Relaxed structures from a DFT study of an adlayer of CH on Si-terminated CoSi2(111)

They can include metastable forms and reference structures, such as a clean host or a free molecule. Learned potentials proposed many of the starting structures, and made any amorphous part.

A slab (C6Co36H6Si72), relaxed in rev-vdW-DF2 with the first 54 atoms held:
120
Lattice="11.3475 0 0 -5.6737 9.8272 0 0 0 25" pbc="T T F"
Si 0 2.184 6
Si 3.783 2.184 6
Si 7.565 2.184 6
Si -1.891 5.46 6
Si 1.891 5.46 6
Si 5.674 5.46 6
Si -3.782 8.735 6
Si 0 8.735 6
Si 3.783 8.735 6
Co 1.891 1.092 6.772
Co 5.674 1.092 6.772
Co 9.456 1.092 6.772
Co 0 4.368 6.772
Co 3.783 4.368 6.772
Co 7.565 4.368 6.772
Co -1.891 7.643 6.772
Co 1.891 7.643 6.772
Co 5.674 7.643 6.772
Si 0 0 7.544
Si 3.783 0 7.544
Si 7.565 0 7.544
Si -1.891 3.276 7.544
Si 1.891 3.276 7.544
Si 5.674 3.276 7.544
Si -3.783 6.552 7.544
Si 0 6.552 7.544
Si 3.783 6.552 7.544
Si 1.891 1.092 9.088
Si 5.674 1.092 9.088
Si 9.456 1.092 9.088
Si 0 4.368 9.088
Si 3.783 4.368 9.088
Si 7.565 4.368 9.088
Si -1.891 7.643 9.088
Si 1.891 7.643 9.088
Si 5.674 7.643 9.088
Co 0 0 9.861
Co 3.783 0 9.861
Co 7.565 0 9.861
Co -1.891 3.276 9.861
Co 1.891 3.276 9.861
Co 5.674 3.276 9.861
Co -3.783 6.552 9.861
Co 0 6.552 9.861
Co 3.783 6.552 9.861
Si 0 2.184 10.633
Si 3.783 2.184 10.633
Si 7.565 2.184 10.633
Si -1.891 5.46 10.633
Si 1.891 5.46 10.633
Si 5.674 5.46 10.633
Si -3.782 8.735 10.633
Si 0 8.735 10.633
Si 3.783 8.735 10.633
Si -1.842 3.324 12.19
Si 1.89 3.259 12.156
Si 5.721 3.337 12.163
Si 3.787 6.521 12.174
Si 7.569 6.542 12.187
Si -0.033 6.578 12.224
Si -5.62 9.787 12.189
Si -1.879 9.756 12.194
Si 1.908 9.81 12.178
Co 3.803 2.187 12.837
Co 0.026 2.164 12.924
Co 7.63 2.235 12.919
Co 1.87 5.432 12.92
Co 3.8 8.718 12.862
Co 5.664 5.486 12.997
Co -1.924 5.487 13.06
Co -3.756 8.691 13.053
Co 0.024 8.733 13.182
Si 5.696 1.169 13.465
Si 1.939 1.087 13.676
Si 9.496 1.08 13.682
Si -0.006 4.346 13.726
Si 3.749 4.306 13.695
Si 1.949 7.562 13.733
Si 7.537 4.377 13.827
Si 5.687 7.649 13.832
Si -1.911 7.617 13.933
Si 3.917 2.047 15.095
Si 3.789 8.685 15.058
Si 0.082 2.1 15.203
Si 7.637 2.128 15.221
Si 1.893 5.314 15.197
Si 5.498 5.375 15.232
Si -1.925 5.363 15.407
Si -3.838 8.665 15.446
Si 0.112 8.328 15.469
Co 5.873 0.732 15.616
Co 9.539 0.955 16.009
Co 2.094 1.078 15.958
Co 3.735 4.138 16.037
Co 0.007 4.255 16.049
Co 2.206 7.462 16.082
Co 7.456 4.216 16.192
Co -1.86 7.572 16.307
Co 5.451 7.849 16.267
Si 2.025 9.693 16.555
Si 9.5 3.103 16.676
Si 3.977 0.073 16.812
Si 5.598 2.86 16.77
Si 0.145 0.276 17.007
C -2.924 5.964 17.047
Si 0.274 6.317 17.02
Si 6.594 6.14 17.194
Si 1.552 3.192 17.357
C 5.324 1.166 17.575
Si 3.43 5.895 17.753
C 1.39 1.383 17.858
C 3.118 4.056 17.946
H -2.371 5.604 17.928
C 1.825 6.868 17.94
C 5.097 6.718 18.088
H 5.932 0.826 18.427
H 1.966 1.037 18.727
H 3.7 3.543 18.727
H 1.752 7.583 18.77
H 5.197 7.294 19.016

A slab (C9Co36H9Si72), relaxed in rev-vdW-DF2 with the first 54 atoms held:
126
Lattice="11.3475 0 0 -5.6737 9.8272 0 0 0 25" pbc="T T F"
Si 0 2.184 6
Si 3.783 2.184 6
Si 7.565 2.184 6
Si -1.891 5.46 6
Si 1.891 5.46 6
Si 5.674 5.46 6
Si -3.782 8.735 6
Si 0 8.735 6
Si 3.783 8.735 6
Co 1.891 1.092 6.772
Co 5.674 1.092 6.772
Co 9.456 1.092 6.772
Co 0 4.368 6.772
Co 3.783 4.368 6.772
Co 7.565 4.368 6.772
Co -1.891 7.643 6.772
Co 1.891 7.643 6.772
Co 5.674 7.643 6.772
Si 0 0 7.544
Si 3.783 0 7.544
Si 7.565 0 7.544
Si -1.891 3.276 7.544
Si 1.891 3.276 7.544
Si 5.674 3.276 7.544
Si -3.783 6.552 7.544
Si 0 6.552 7.544
Si 3.783 6.552 7.544
Si 1.891 1.092 9.088
Si 5.674 1.092 9.088
Si 9.456 1.092 9.088
Si 0 4.368 9.088
Si 3.783 4.368 9.088
Si 7.565 4.368 9.088
Si -1.891 7.643 9.088
Si 1.891 7.643 9.088
Si 5.674 7.643 9.088
Co 0 0 9.861
Co 3.783 0 9.861
Co 7.565 0 9.861
Co -1.891 3.276 9.861
Co 1.891 3.276 9.861
Co 5.674 3.276 9.861
Co -3.783 6.552 9.861
Co 0 6.552 9.861
Co 3.783 6.552 9.861
Si 0 2.184 10.633
Si 3.783 2.184 10.633
Si 7.565 2.184 10.633
Si -1.891 5.46 10.633
Si 1.891 5.46 10.633
Si 5.674 5.46 10.633
Si -3.782 8.735 10.633
Si 0 8.735 10.633
Si 3.783 8.735 10.633
Si 3.81 0.009 12.179
Si 1.919 3.278 12.184
Si 5.7 3.261 12.214
Si 9.462 3.252 12.179
Si -3.75 6.527 12.184
Si 0.025 6.54 12.2
Si 3.823 6.526 12.182
Si -5.651 9.816 12.174
Si 1.904 9.812 12.184
Co 0.008 2.183 12.9
Co -3.744 8.731 12.899
Co 3.802 8.707 12.899
Co 3.791 2.178 12.971
Co 7.59 2.159 12.978
Co -1.887 5.413 12.97
Co 1.948 5.454 12.971
Co 5.706 5.456 12.971
Co 0 8.759 12.971
Si 1.888 1.09 13.707
Si 9.481 1.06 13.71
Si 0.048 4.355 13.707
Si -1.892 7.61 13.706
Si 5.708 7.649 13.708
Si 1.897 7.665 13.709
Si 5.67 1.116 13.772
Si 7.565 4.329 13.771
Si 3.834 4.362 13.766
Si -0.001 2.184 15.143
Si -3.743 8.742 15.142
Si 3.805 8.696 15.143
Si 7.631 2.028 15.337
Si 3.665 2.209 15.333
Si -1.863 5.375 15.271
Si 1.97 5.491 15.272
Si 5.803 5.554 15.336
Si -0.044 8.754 15.272
Co 1.721 0.997 16.038
Co 9.655 0.952 16.039
Co 0.11 4.405 16.038
Co -1.876 7.53 16.034
Co 1.822 7.684 16.04
Co 5.717 7.841 16.039
Co 5.622 1.07 16.074
Co 7.638 4.293 16.071
Co 3.831 4.431 16.067
Si 5.691 3.268 16.534
Si 0.018 6.54 16.521
Si 3.668 0.042 16.723
Si 9.501 3.12 16.723
Si 3.913 6.629 16.723
C 2.106 4.333 17.031
C -2.935 5.84 17.035
C 0.895 9.448 17.031
Si 1.105 2.858 17.521
Si -3.708 7.444 17.522
Si 2.672 9.319 17.52
H 2.002 5.097 17.821
H -2.22 5.546 17.824
H 0.283 8.98 17.822
Si -5.651 9.817 17.848
C -0.528 3.664 17.864
C 2.787 7.502 17.866
C -2.192 8.455 17.862
C 9.657 0.659 18.038
C 1.46 1.139 18.037
C 5.973 7.998 18.036
H -0.653 4.363 18.698
H 2.245 7.046 18.701
H -1.523 8.21 18.695
H 2.235 0.905 18.775
H 9.472 1.448 18.776
H 5.386 7.442 18.776

A slab (C9Co36H9Si72), relaxed in rev-vdW-DF2 with the first 54 atoms held:
126
Lattice="11.3475 0 0 -5.6737 9.8272 0 0 0 25" pbc="T T F"
Si 0 2.184 6
Si 3.783 2.184 6
Si 7.565 2.184 6
Si -1.891 5.46 6
Si 1.891 5.46 6
Si 5.674 5.46 6
Si -3.782 8.735 6
Si 0 8.735 6
Si 3.783 8.735 6
Co 1.891 1.092 6.772
Co 5.674 1.092 6.772
Co 9.456 1.092 6.772
Co 0 4.368 6.772
Co 3.783 4.368 6.772
Co 7.565 4.368 6.772
Co -1.891 7.643 6.772
Co 1.891 7.643 6.772
Co 5.674 7.643 6.772
Si 0 0 7.544
Si 3.783 0 7.544
Si 7.565 0 7.544
Si -1.891 3.276 7.544
Si 1.891 3.276 7.544
Si 5.674 3.276 7.544
Si -3.783 6.552 7.544
Si 0 6.552 7.544
Si 3.783 6.552 7.544
Si 1.891 1.092 9.088
Si 5.674 1.092 9.088
Si 9.456 1.092 9.088
Si 0 4.368 9.088
Si 3.783 4.368 9.088
Si 7.565 4.368 9.088
Si -1.891 7.643 9.088
Si 1.891 7.643 9.088
Si 5.674 7.643 9.088
Co 0 0 9.861
Co 3.783 0 9.861
Co 7.565 0 9.861
Co -1.891 3.276 9.861
Co 1.891 3.276 9.861
Co 5.674 3.276 9.861
Co -3.783 6.552 9.861
Co 0 6.552 9.861
Co 3.783 6.552 9.861
Si 0 2.184 10.633
Si 3.783 2.184 10.633
Si 7.565 2.184 10.633
Si -1.891 5.46 10.633
Si 1.891 5.46 10.633
Si 5.674 5.46 10.633
Si -3.782 8.735 10.633
Si 0 8.735 10.633
Si 3.783 8.735 10.633
Si 0.08 0.025 12.17
Si 3.83 0.066 12.184
Si 9.454 3.221 12.183
Si 1.919 3.297 12.206
Si 5.657 3.263 12.191
Si 0 6.495 12.169
Si 3.83 6.529 12.193
Si 7.554 6.505 12.187
Si 1.947 9.822 12.163
Co 0.049 8.727 12.86
Co 3.881 8.748 12.877
Co -3.7 8.751 12.887
Co 7.543 2.146 12.972
Co 0.027 2.195 12.967
Co -1.93 5.372 12.95
Co 1.92 5.5 12.977
Co 3.769 2.222 13.1
Co 5.662 5.416 13.073
Si -1.837 7.603 13.583
Si 9.474 1.09 13.719
Si 0.032 4.377 13.749
Si 1.974 7.703 13.675
Si 5.754 7.655 13.686
Si 1.884 1.082 13.8
Si 5.648 1.053 13.764
Si 7.511 4.299 13.821
Si 3.748 4.385 13.878
Si -3.609 8.598 15.13
Si 0.047 8.676 15.104
Si 4.012 8.779 15.126
Si 7.521 2.089 15.234
Si -0.096 2.174 15.245
Si -2.014 5.257 15.232
Si 1.889 5.656 15.29
Si 3.724 2.069 15.439
Si 5.636 5.508 15.408
Co -1.582 7.343 15.827
Co 5.881 7.714 16.003
Co 2.08 8.06 15.954
Co 5.58 0.849 16.107
Co 1.812 0.86 16.138
Co 9.361 1.015 16.09
Co -0.023 4.67 16.065
Co 7.543 4.327 16.238
Co 3.634 4.507 16.208
Si 3.807 6.815 16.75
Si -1.98 9.441 16.808
Si 9.478 3.227 16.859
Si -3.563 6.7 16.878
Si 0.295 6.815 16.899
C 2.787 2.785 17.035
C 5.522 4.381 17.043
Si 6.238 2.715 17.189
Si 1.004 2.489 17.568
C -2.25 7.788 17.708
H 3.462 2.414 17.833
C -0.357 3.733 17.827
Si 5.09 9.517 17.786
Si 1.785 9.68 17.772
H 5.559 5.012 17.943
C 5.064 7.651 17.85
C 1.439 7.857 17.927
C 9.148 0.566 18.052
C 0.943 0.702 18.076
C 6.148 1.137 18.086
H -1.713 7.51 18.623
H 5.564 7.146 18.687
H 2.068 7.329 18.66
H 1.659 0.303 18.807
H 9.213 1.362 18.81
H -0.412 4.292 18.769
H 5.452 0.981 18.918

A slab (C11Co36H11Si72), relaxed in rev-vdW-DF2 with the first 54 atoms held:
130
Lattice="11.3475 0 0 -5.6737 9.8272 0 0 0 25" pbc="T T F"
Si 0 2.184 6
Si 3.783 2.184 6
Si 7.565 2.184 6
Si -1.891 5.46 6
Si 1.891 5.46 6
Si 5.674 5.46 6
Si -3.782 8.735 6
Si 0 8.735 6
Si 3.783 8.735 6
Co 1.891 1.092 6.772
Co 5.674 1.092 6.772
Co 9.456 1.092 6.772
Co 0 4.368 6.772
Co 3.783 4.368 6.772
Co 7.565 4.368 6.772
Co -1.891 7.643 6.772
Co 1.891 7.643 6.772
Co 5.674 7.643 6.772
Si 0 0 7.544
Si 3.783 0 7.544
Si 7.565 0 7.544
Si -1.891 3.276 7.544
Si 1.891 3.276 7.544
Si 5.674 3.276 7.544
Si -3.783 6.552 7.544
Si 0 6.552 7.544
Si 3.783 6.552 7.544
Si 1.891 1.092 9.088
Si 5.674 1.092 9.088
Si 9.456 1.092 9.088
Si 0 4.368 9.088
Si 3.783 4.368 9.088
Si 7.565 4.368 9.088
Si -1.891 7.643 9.088
Si 1.891 7.643 9.088
Si 5.674 7.643 9.088
Co 0 0 9.861
Co 3.783 0 9.861
Co 7.565 0 9.861
Co -1.891 3.276 9.861
Co 1.891 3.276 9.861
Co 5.674 3.276 9.861
Co -3.783 6.552 9.861
Co 0 6.552 9.861
Co 3.783 6.552 9.861
Si 0 2.184 10.633
Si 3.783 2.184 10.633
Si 7.565 2.184 10.633
Si -1.891 5.46 10.633
Si 1.891 5.46 10.633
Si 5.674 5.46 10.633
Si -3.782 8.735 10.633
Si 0 8.735 10.633
Si 3.783 8.735 10.633
Si 0.017 -0.001 12.162
Si 3.813 0.019 12.172
Si 1.921 3.272 12.177
Si 5.705 3.274 12.192
Si 9.45 3.252 12.186
Si -3.76 6.534 12.183
Si 0.005 6.519 12.202
Si 3.839 6.513 12.185
Si 1.887 9.815 12.186
Co 0.01 2.185 12.908
Co -0.013 8.734 12.943
Co 3.791 8.711 12.887
Co -3.741 8.752 12.895
Co 7.58 2.15 12.979
Co 3.797 2.185 12.966
Co -1.917 5.405 12.997
Co 1.944 5.442 12.96
Co 5.726 5.457 13.045
Si 1.889 1.101 13.711
Si 9.472 1.069 13.716
Si 0.036 4.358 13.718
Si -1.903 7.607 13.717
Si 1.884 7.656 13.692
Si 5.712 7.7 13.693
Si 5.668 1.089 13.79
Si 7.559 4.289 13.839
Si 3.828 4.36 13.778
Si 0.01 2.193 15.149
Si 3.781 8.727 15.123
Si -3.705 8.782 15.134
Si 3.688 2.195 15.247
Si 7.585 2.002 15.325
Si -1.928 5.332 15.319
Si 1.985 5.471 15.264
Si 5.81 5.663 15.332
Si -0.075 8.745 15.254
Co 9.659 0.955 16.043
Co 0.109 4.419 16.044
Co -1.9 7.507 16.034
Co 1.808 7.679 16.009
Co 5.731 7.909 16.028
Co 1.788 1.026 16.059
Co 5.653 1.003 16.123
Co 3.866 4.511 16.09
Co 7.616 4.22 16.176
Si 0.008 6.546 16.503
Si 9.525 3.107 16.718
Si 3.872 6.709 16.651
Si 5.144 2.929 17.041
C 2.118 4.36 17.039
C 5.822 4.608 16.979
C 0.907 9.357 16.994
C -2.931 5.824 17.091
Si 3.508 0.367 17.313
Si 1.127 2.882 17.494
Si -3.716 7.435 17.53
Si 2.681 9.332 17.5
Si 0.002 0.004 17.811
H 2.008 5.124 17.828
H 0.306 8.927 17.812
C -0.511 3.664 17.865
H 5.859 5.25 17.867
H -2.213 5.55 17.884
C 2.79 7.523 17.852
C -2.204 8.45 17.853
C 1.479 1.137 18.048
C 4.827 1.45 18.022
C 5.971 8.023 18.028
C 9.645 0.673 18.06
H -0.633 4.352 18.709
H 2.25 7.06 18.684
H -1.574 8.122 18.692
H 9.478 1.476 18.785
H 5.359 7.48 18.756
H 5.414 1.115 18.883
H 2.055 1.026 18.98

A slab (C11Co36H11Si72), relaxed in rev-vdW-DF2 with the first 54 atoms held:
130
Lattice="11.3475 0 0 -5.6737 9.8272 0 0 0 25" pbc="T T F"
Si 0 2.184 6
Si 3.783 2.184 6
Si 7.565 2.184 6
Si -1.891 5.46 6
Si 1.891 5.46 6
Si 5.674 5.46 6
Si -3.782 8.735 6
Si 0 8.735 6
Si 3.783 8.735 6
Co 1.891 1.092 6.772
Co 5.674 1.092 6.772
Co 9.456 1.092 6.772
Co 0 4.368 6.772
Co 3.783 4.368 6.772
Co 7.565 4.368 6.772
Co -1.891 7.643 6.772
Co 1.891 7.643 6.772
Co 5.674 7.643 6.772
Si 0 0 7.544
Si 3.783 0 7.544
Si 7.565 0 7.544
Si -1.891 3.276 7.544
Si 1.891 3.276 7.544
Si 5.674 3.276 7.544
Si -3.783 6.552 7.544
Si 0 6.552 7.544
Si 3.783 6.552 7.544
Si 1.891 1.092 9.088
Si 5.674 1.092 9.088
Si 9.456 1.092 9.088
Si 0 4.368 9.088
Si 3.783 4.368 9.088
Si 7.565 4.368 9.088
Si -1.891 7.643 9.088
Si 1.891 7.643 9.088
Si 5.674 7.643 9.088
Co 0 0 9.861
Co 3.783 0 9.861
Co 7.565 0 9.861
Co -1.891 3.276 9.861
Co 1.891 3.276 9.861
Co 5.674 3.276 9.861
Co -3.783 6.552 9.861
Co 0 6.552 9.861
Co 3.783 6.552 9.861
Si 0 2.184 10.633
Si 3.783 2.184 10.633
Si 7.565 2.184 10.633
Si -1.891 5.46 10.633
Si 1.891 5.46 10.633
Si 5.674 5.46 10.633
Si -3.782 8.735 10.633
Si 0 8.735 10.633
Si 3.783 8.735 10.633
Si 0.045 0.023 12.159
Si 3.791 0.015 12.17
Si 9.437 3.244 12.172
Si 1.899 3.315 12.199
Si 5.642 3.277 12.196
Si 0.047 6.482 12.202
Si 3.837 6.536 12.18
Si 7.563 6.507 12.182
Si 1.891 9.805 12.159
Co -0.006 2.215 12.942
Co 7.539 2.151 12.931
Co -3.742 8.728 12.914
Co -0.015 8.689 12.902
Co 3.84 8.744 12.867
Co 3.733 2.18 13.003
Co -1.901 5.395 12.959
Co 5.679 5.444 13.08
Co 1.999 5.481 13.087
Si 1.831 1.083 13.736
Si 5.641 1.063 13.685
Si 9.454 1.098 13.694
Si -1.893 7.569 13.713
Si 1.936 7.723 13.697
Si 5.708 7.675 13.705
Si 7.554 4.31 13.803
Si 0.048 4.378 13.771
Si 3.825 4.315 13.894
Si 3.913 8.796 15.089
Si 7.517 2.066 15.178
Si -0.113 2.183 15.215
Si -1.898 5.364 15.242
Si -3.709 8.676 15.157
Si -0.145 8.696 15.157
Si 3.628 1.977 15.282
Si 1.833 5.746 15.348
Si 5.809 5.622 15.373
Co 5.54 0.951 16.003
Co 1.948 8.243 15.966
Co 1.696 0.959 16.1
Co 9.342 0.988 16.068
Co 7.691 4.229 16.143
Co 0.022 4.603 16.084
Co -1.836 7.453 16.062
Co 5.753 7.826 16.067
Co 4.147 3.93 16.259
Si -2.002 9.701 16.721
Si -1.811 3.141 16.79
C 3.053 5.403 16.783
Si 0.193 6.875 16.866
Si 3.673 7.146 16.92
C 2.767 2.66 17.027
C 5.833 4.569 16.99
C -2.851 5.811 17.028
Si 6.249 2.785 17.105
Si -3.787 7.361 17.302
Si 0.993 2.573 17.601
H 2.465 5.128 17.679
H 3.387 2.195 17.821
C -0.404 3.756 17.837
Si 1.691 9.775 17.78
H 5.803 5.219 17.876
H -2.181 5.557 17.862
C 1.33 7.943 17.928
C -2.329 8.36 17.904
Si 5.002 9.706 17.872
C 6.048 1.226 18.018
C 4.952 7.872 17.999
C 9.035 0.707 18.068
C 0.892 0.811 18.094
H 1.938 7.425 18.688
H 1.644 0.373 18.76
H 5.309 1.104 18.818
H 9.054 1.55 18.776
H -0.51 4.302 18.782
H -1.728 8.085 18.777
H 5.359 7.353 18.875

A slab (C12Co36H12Si72), relaxed in rev-vdW-DF2 with the first 54 atoms held:
132
Lattice="11.3475 0 0 -5.6737 9.8272 0 0 0 25" pbc="T T F"
Si 0 2.184 6
Si 3.783 2.184 6
Si 7.565 2.184 6
Si -1.891 5.46 6
Si 1.891 5.46 6
Si 5.674 5.46 6
Si -3.782 8.735 6
Si 0 8.735 6
Si 3.783 8.735 6
Co 1.891 1.092 6.772
Co 5.674 1.092 6.772
Co 9.456 1.092 6.772
Co 0 4.368 6.772
Co 3.783 4.368 6.772
Co 7.565 4.368 6.772
Co -1.891 7.643 6.772
Co 1.891 7.643 6.772
Co 5.674 7.643 6.772
Si 0 0 7.544
Si 3.783 0 7.544
Si 7.565 0 7.544
Si -1.891 3.276 7.544
Si 1.891 3.276 7.544
Si 5.674 3.276 7.544
Si -3.783 6.552 7.544
Si 0 6.552 7.544
Si 3.783 6.552 7.544
Si 1.891 1.092 9.088
Si 5.674 1.092 9.088
Si 9.456 1.092 9.088
Si 0 4.368 9.088
Si 3.783 4.368 9.088
Si 7.565 4.368 9.088
Si -1.891 7.643 9.088
Si 1.891 7.643 9.088
Si 5.674 7.643 9.088
Co 0 0 9.861
Co 3.783 0 9.861
Co 7.565 0 9.861
Co -1.891 3.276 9.861
Co 1.891 3.276 9.861
Co 5.674 3.276 9.861
Co -3.783 6.552 9.861
Co 0 6.552 9.861
Co 3.783 6.552 9.861
Si 0 2.184 10.633
Si 3.783 2.184 10.633
Si 7.565 2.184 10.633
Si -1.891 5.46 10.633
Si 1.891 5.46 10.633
Si 5.674 5.46 10.633
Si -3.782 8.735 10.633
Si 0 8.735 10.633
Si 3.783 8.735 10.633
Si 3.808 0.006 12.165
Si 7.581 0.004 12.181
Si 1.893 3.279 12.172
Si 5.693 3.274 12.195
Si 9.444 3.253 12.174
Si -3.751 6.538 12.193
Si 0.015 6.539 12.193
Si 3.864 6.549 12.193
Si -5.633 9.816 12.169
Co -0.008 2.166 12.908
Co 3.759 2.188 12.938
Co 1.955 5.475 12.906
Co -3.727 8.748 12.921
Co 0.002 8.741 12.942
Co 3.82 8.749 12.916
Co 7.565 2.17 13.016
Co -1.894 5.421 12.975
Co 5.736 5.452 13.053
Si 1.884 1.101 13.73
Si 0.055 4.359 13.66
Si 3.83 4.354 13.739
Si -1.885 7.608 13.74
Si 1.912 7.67 13.696
Si 5.729 7.678 13.734
Si 5.593 1.079 13.758
Si 9.465 1.091 13.772
Si 7.59 4.326 13.84
Si -0.016 2.155 15.147
Si 7.439 1.907 15.232
Si 3.717 2.21 15.232
Si 2.031 5.497 15.192
Si -3.687 8.777 15.18
Si 3.828 8.754 15.169
Si -1.857 5.344 15.274
Si -0.036 8.745 15.254
Si 5.848 5.526 15.409
Co 0.188 4.352 15.953
Co 3.865 4.493 16.039
Co 1.86 7.74 16.009
Co 5.578 0.967 16.097
Co 1.798 1.095 16.081
Co -1.805 7.493 16.055
Co 5.734 7.828 16.054
Co 9.601 1.002 16.202
Co 7.677 4.239 16.19
Si 0.113 6.478 16.47
Si 3.854 6.654 16.655
Si -1.532 3.238 16.832
C 8.181 2.392 16.872
C -2.889 5.847 17.013
C 0.934 9.383 17.033
C 5.852 4.399 17.101
Si 3.461 0.286 17.3
Si -3.711 7.416 17.488
Si 1.445 3.01 17.646
Si 4.648 3.097 17.63
Si 2.675 9.246 17.656
H 7.665 2.088 17.788
H -2.222 5.534 17.84
H 0.291 8.902 17.788
Si -5.619 9.815 17.826
C 4.849 1.322 17.918
C -0.198 3.819 17.941
C 3.032 3.935 17.928
H 5.867 5.205 17.86
C 2.756 7.424 17.881
C -2.216 8.403 17.877
C 5.994 7.995 18.034
C 1.492 1.164 18.063
C 9.704 0.539 18.178
H 2.959 4.784 18.622
H 2.161 6.892 18.631
H -0.309 4.56 18.741
H -1.6 8.098 18.733
H 5.431 0.948 18.771
H 5.371 7.489 18.779
H 9.536 1.373 18.867
H 2.088 0.981 18.976

A slab (C12Co36H12Si72), relaxed in rev-vdW-DF2 with the first 54 atoms held:
132
Lattice="11.3475 0 0 -5.6737 9.8272 0 0 0 25" pbc="T T F"
Si 0 2.184 6
Si 3.783 2.184 6
Si 7.565 2.184 6
Si -1.891 5.46 6
Si 1.891 5.46 6
Si 5.674 5.46 6
Si -3.782 8.735 6
Si 0 8.735 6
Si 3.783 8.735 6
Co 1.891 1.092 6.772
Co 5.674 1.092 6.772
Co 9.456 1.092 6.772
Co 0 4.368 6.772
Co 3.783 4.368 6.772
Co 7.565 4.368 6.772
Co -1.891 7.643 6.772
Co 1.891 7.643 6.772
Co 5.674 7.643 6.772
Si 0 0 7.544
Si 3.783 0 7.544
Si 7.565 0 7.544
Si -1.891 3.276 7.544
Si 1.891 3.276 7.544
Si 5.674 3.276 7.544
Si -3.783 6.552 7.544
Si 0 6.552 7.544
Si 3.783 6.552 7.544
Si 1.891 1.092 9.088
Si 5.674 1.092 9.088
Si 9.456 1.092 9.088
Si 0 4.368 9.088
Si 3.783 4.368 9.088
Si 7.565 4.368 9.088
Si -1.891 7.643 9.088
Si 1.891 7.643 9.088
Si 5.674 7.643 9.088
Co 0 0 9.861
Co 3.783 0 9.861
Co 7.565 0 9.861
Co -1.891 3.276 9.861
Co 1.891 3.276 9.861
Co 5.674 3.276 9.861
Co -3.783 6.552 9.861
Co 0 6.552 9.861
Co 3.783 6.552 9.861
Si 0 2.184 10.633
Si 3.783 2.184 10.633
Si 7.565 2.184 10.633
Si -1.891 5.46 10.633
Si 1.891 5.46 10.633
Si 5.674 5.46 10.633
Si -3.782 8.735 10.633
Si 0 8.735 10.633
Si 3.783 8.735 10.633
Si 0.027 0.011 12.168
Si 3.807 0.001 12.156
Si 9.43 3.245 12.181
Si 1.9 3.284 12.17
Si 5.688 3.272 12.189
Si -3.758 6.523 12.186
Si 0.023 6.519 12.188
Si 3.847 6.547 12.188
Si 1.905 9.82 12.178
Co -0.006 2.191 12.927
Co 1.953 5.462 12.949
Co -3.732 8.739 12.901
Co 0.007 8.721 12.922
Co 3.82 8.748 12.915
Co 7.55 2.134 13.023
Co 3.759 2.176 12.954
Co -1.887 5.415 12.974
Co 5.716 5.458 13.058
Si 5.575 1.041 13.739
Si 1.864 1.085 13.708
Si 0.061 4.369 13.709
Si 3.824 4.35 13.74
Si -1.881 7.606 13.72
Si 1.919 7.675 13.68
Si 5.723 7.693 13.72
Si 9.457 1.104 13.786
Si 7.581 4.325 13.801
Si -3.67 8.754 15.14
Si 7.252 2.08 15.225
Si 0.018 2.2 15.164
Si 3.625 2.195 15.224
Si 2.042 5.519 15.236
Si -0.008 8.726 15.21
Si 3.848 8.779 15.159
Si -1.852 5.408 15.267
Si 5.92 5.643 15.375
Co 0.193 4.461 16.047
Co 3.902 4.528 16.044
Co 1.881 7.735 16.005
Co 5.499 0.947 16.104
Co 1.764 1.004 16.059
Co 7.721 4.28 16.109
Co -1.828 7.558 16.069
Co 5.779 7.901 16.062
Co 9.698 0.982 16.215
Si 0.078 6.582 16.513
Si -1.625 3.3 16.747
Si 3.917 6.716 16.659
C 8.22 2.244 16.776
C 2.181 4.354 17.002
C 5.865 4.5 16.973
C 0.921 9.376 17.001
Si 5.013 2.904 17.059
C -2.859 5.843 17.062
Si 3.41 0.335 17.416
Si 1.205 2.86 17.463
Si -3.689 7.402 17.539
Si 2.68 9.286 17.622
H 7.721 2.049 17.733
H 2.086 5.091 17.816
H 0.302 8.908 17.785
H 5.908 5.119 17.881
H -2.139 5.58 17.861
C 2.781 7.469 17.867
C -2.209 8.424 17.916
Si -5.615 9.773 17.879
C 4.769 1.418 18.025
C -0.362 3.702 17.96
C 1.53 1.108 18.087
C 6.008 7.962 18.066
C 9.719 0.544 18.2
H 2.227 6.946 18.654
H 9.552 1.411 18.847
H -0.423 4.403 18.798
H 5.386 7.421 18.786
H -1.573 8.105 18.751
H 5.382 1.105 18.878
H 2.057 1.077 19.055
